Relaxed structures: Pm-3m ScAl3(110) on F-43m ZnSe(110)

1 cell of ScAl3(110) on 1 of ZnSe(110), with [001] along [1-10]; the film is strained by −2.2% and −2.2% in the plane and +1.3% along its normal. The learned potential PET-MAD placed the film on the substrate, for up to three pairs of terminations. DFT then relaxed up to 6 Å on each side of the interface, with the rest of the substrate held and the rest of the film rigid, and the same atoms of each slab alone.

The strained slab of Pm-3m ScAl3(110) alone (12 Al and 4 Sc atoms), relaxed in r2SCAN+rVV10:
16
Lattice="3.9914 0 0 0 5.6447 0 0 0 24" pbc="T T F"
Sc 3.984 1.848 6.908
Al 3.984 4.67 6.932
Al 1.988 0.434 8.347
Al 1.988 3.261 8.347
Al 3.984 1.847 9.829
Sc 3.984 4.67 9.882
Al 1.988 0.448 11.282
Al 1.988 3.246 11.281
Sc 3.984 1.847 12.767
Al 3.985 4.668 12.761
Al 1.989 0.453 14.245
Al 1.989 3.239 14.245
Sc 3.982 4.668 15.633
Al 3.984 1.846 15.855
Al 1.985 0.487 17.116
Al 1.987 3.199 17.112

The interface (12 Al, 4 Sc, 10 Se and 10 Zn atoms), relaxed in r2SCAN+rVV10:
36
Lattice="3.9914 0 0 0 5.6447 0 0 0 43.2" pbc="T T F"
Se 3.988 4.357 6.514
Zn 1.991 3.236 7.147
Zn 0.001 5.633 8.583
Se 1.995 1.408 8.684
Se 0.001 4.252 10.639
Zn 1.997 2.833 10.683
Zn 0 0 12.653
Se 1.996 1.411 12.653
Zn 1.996 2.822 14.648
Se 0 4.234 14.648
Zn 0 0 16.644
Se 1.996 1.411 16.644
Zn 1.996 2.822 18.64
Se 0 4.234 18.64
Se 1.995 1.377 20.588
Zn 3.99 5.635 20.669
Zn 2.005 2.872 22.474
Se 0.004 4.243 22.693
Se 1.934 1.446 24.471
Zn 3.976 4.647 25.158
Al 1.976 2.988 26.372
Al 1.982 0.124 26.522
Al 3.973 1.565 27.817
Sc 3.974 4.368 27.905
Al 1.978 0.125 29.35
Al 1.977 2.951 29.321
Sc 3.973 1.544 30.792
Al 3.973 4.367 30.807
Al 1.977 0.142 32.289
Al 1.977 2.948 32.287
Sc 3.973 4.369 33.685
Al 3.972 1.545 33.761
Al 1.977 0.13 35.24
Al 1.978 2.964 35.239
Al 3.974 4.371 36.646
Sc 3.97 1.549 36.699

The strained slab of Pm-3m ScAl3(110) alone (12 Al and 4 Sc atoms), relaxed in r2SCAN+rVV10:
16
Lattice="3.9914 0 0 0 5.6447 0 0 0 24" pbc="T T F"
Al 1.977 0.179 6.899
Al 1.978 2.896 6.901
Al 3.973 1.538 8.152
Sc 3.973 4.361 8.361
Al 1.978 0.151 9.746
Al 1.978 2.925 9.746
Sc 3.974 1.539 11.236
Al 3.974 4.361 11.21
Al 1.978 0.136 12.707
Al 1.978 2.942 12.704
Sc 3.974 4.362 14.102
Al 3.973 1.539 14.179
Al 1.978 0.124 15.658
Al 1.979 2.958 15.656
Sc 3.971 1.543 17.117
Al 3.975 4.365 17.064
